Relaxed structures: Fm-3m NaCl(100) on P63/mmc WS2(0001)

3 cells of NaCl(100) on 5 of WS2(0001), with [001] along [1-100]; the film is strained by −1.2% and −4.9% in the plane and +1.4% along its normal. The learned potential PET-MAD placed the film on the substrate, for up to three pairs of terminations. DFT then relaxed up to 6 Å on each side of the interface, with the rest of the substrate held and the rest of the film rigid, and the same atoms of each slab alone.

The interface (21 Cl, 21 Na, 40 S and 20 W atoms), relaxed in r2SCAN+rVV10:
102
Lattice="0 5.4861 0 -7.9185 -2.7431 0 0 0 56" pbc="T T F"
S -6.334 -1.83 7.119
S -7.917 0.913 7.119
S -4.75 0.913 7.119
S -1.582 0.913 7.119
S -3.166 3.656 7.119
W -4.752 -0.916 8.68
W -6.335 1.827 8.68
W -3.168 1.827 8.68
W -0.001 1.827 8.68
W -1.584 4.57 8.68
S -6.335 -1.829 10.243
S -4.751 0.914 10.243
S -1.584 0.914 10.243
S -3.167 3.657 10.243
S 0 3.657 10.243
S -4.751 -0.914 13.295
S -6.335 1.829 13.295
S -3.167 1.829 13.295
S 0 1.829 13.295
S -1.584 4.572 13.295
W -6.335 -1.829 14.857
W -4.751 0.914 14.857
W -1.584 0.914 14.857
W -3.167 3.657 14.857
W 0 3.657 14.857
S -4.751 -0.914 16.419
S -6.335 1.829 16.419
S -3.167 1.829 16.419
S 0 1.829 16.419
S -1.584 4.572 16.419
S -6.335 -1.829 19.505
S -4.751 0.914 19.505
S -1.584 0.914 19.505
S -3.167 3.657 19.505
S 0 3.657 19.505
W -4.751 -0.914 21.067
W -6.335 1.829 21.067
W -3.167 1.829 21.067
W 0 1.829 21.067
W -1.584 4.572 21.067
S -6.335 -1.829 22.629
S -4.751 0.914 22.629
S -1.584 0.914 22.629
S -3.167 3.657 22.629
S 0 3.657 22.629
S -4.752 -0.91 25.683
S -6.337 1.836 25.682
S -3.17 1.829 25.685
S -0.005 1.835 25.682
S -1.589 4.575 25.684
W -6.338 -1.819 27.243
W -4.755 0.918 27.247
W -1.586 0.916 27.247
W -3.171 3.658 27.248
W -0.003 3.665 27.243
S -4.752 -0.912 28.81
S -6.339 1.842 28.805
S -3.17 1.823 28.81
S -0.003 1.84 28.806
S -1.59 4.571 28.81
Cl -5.961 0.445 31.965
Na -3.322 0.486 32.043
Cl -0.683 0.46 31.967
Na -5.962 3.194 32.017
Cl -3.323 3.235 31.976
Na -0.683 3.206 32.019
Na -5.964 0.459 34.788
Cl -3.323 0.472 34.802
Na -0.683 0.464 34.788
Cl -5.963 3.202 34.792
Na -3.323 3.216 34.793
Cl -0.684 3.207 34.792
Cl -5.963 0.464 37.61
Na -3.323 0.464 37.61
Cl -0.684 0.464 37.61
Na -5.963 3.207 37.61
Cl -3.323 3.207 37.61
Na -0.684 3.207 37.61
Na -5.963 0.464 40.425
Cl -3.323 0.464 40.425
Na -0.684 0.464 40.425
Cl -5.963 3.207 40.425
Na -3.323 3.207 40.425
Cl -0.684 3.207 40.425
Cl -5.963 0.464 43.24
Na -3.323 0.464 43.24
Cl -0.684 0.464 43.24
Na -5.963 3.207 43.24
Cl -3.323 3.207 43.24
Na -0.684 3.207 43.24
Cl -3.316 0.465 46.039
Cl -5.956 3.208 46.039
Cl -0.677 3.208 46.039
Na -5.953 0.471 46.073
Na -0.674 0.471 46.073
Na -3.314 3.214 46.073
Na -3.319 0.467 48.81
Na -5.958 3.21 48.81
Na -0.679 3.21 48.81
Cl -5.958 0.465 48.926
Cl -0.679 0.465 48.926
Cl -3.318 3.208 48.926

The strained slab of Fm-3m NaCl(100) alone (21 Cl and 21 Na atoms), relaxed in r2SCAN+rVV10:
42
Lattice="0 5.4861 0 -7.9185 -2.7431 0 0 0 30.24" pbc="T T F"
Cl -5.959 0.46 6.621
Cl -0.678 0.46 6.627
Cl -3.319 3.202 6.629
Na -3.32 0.461 6.749
Na -5.959 3.205 6.743
Na -0.679 3.205 6.747
Na -5.959 0.461 9.449
Cl -3.322 0.456 9.505
Na -0.68 0.46 9.465
Cl -5.961 3.201 9.503
Na -3.325 3.2 9.471
Cl -0.682 3.201 9.506
Cl -5.964 0.462 12.303
Na -3.325 0.461 12.303
Cl -0.685 0.462 12.303
Na -5.964 3.205 12.303
Cl -3.325 3.205 12.303
Na -0.685 3.205 12.303
Na -5.964 0.462 15.118
Cl -3.325 0.461 15.118
Na -0.685 0.462 15.118
Cl -5.964 3.205 15.118
Na -3.325 3.205 15.118
Cl -0.685 3.205 15.118
Cl -5.964 0.462 17.933
Na -3.325 0.461 17.933
Cl -0.685 0.462 17.933
Na -5.964 3.205 17.933
Cl -3.325 3.205 17.933
Na -0.685 3.205 17.933
Cl -3.317 0.463 20.733
Cl -5.957 3.206 20.733
Cl -0.678 3.206 20.733
Na -5.955 0.468 20.767
Na -0.675 0.468 20.767
Na -3.315 3.211 20.767
Na -3.32 0.465 23.503
Na -5.96 3.208 23.503
Na -0.681 3.208 23.503
Cl -5.959 0.463 23.619
Cl -0.68 0.463 23.619
Cl -3.32 3.206 23.619
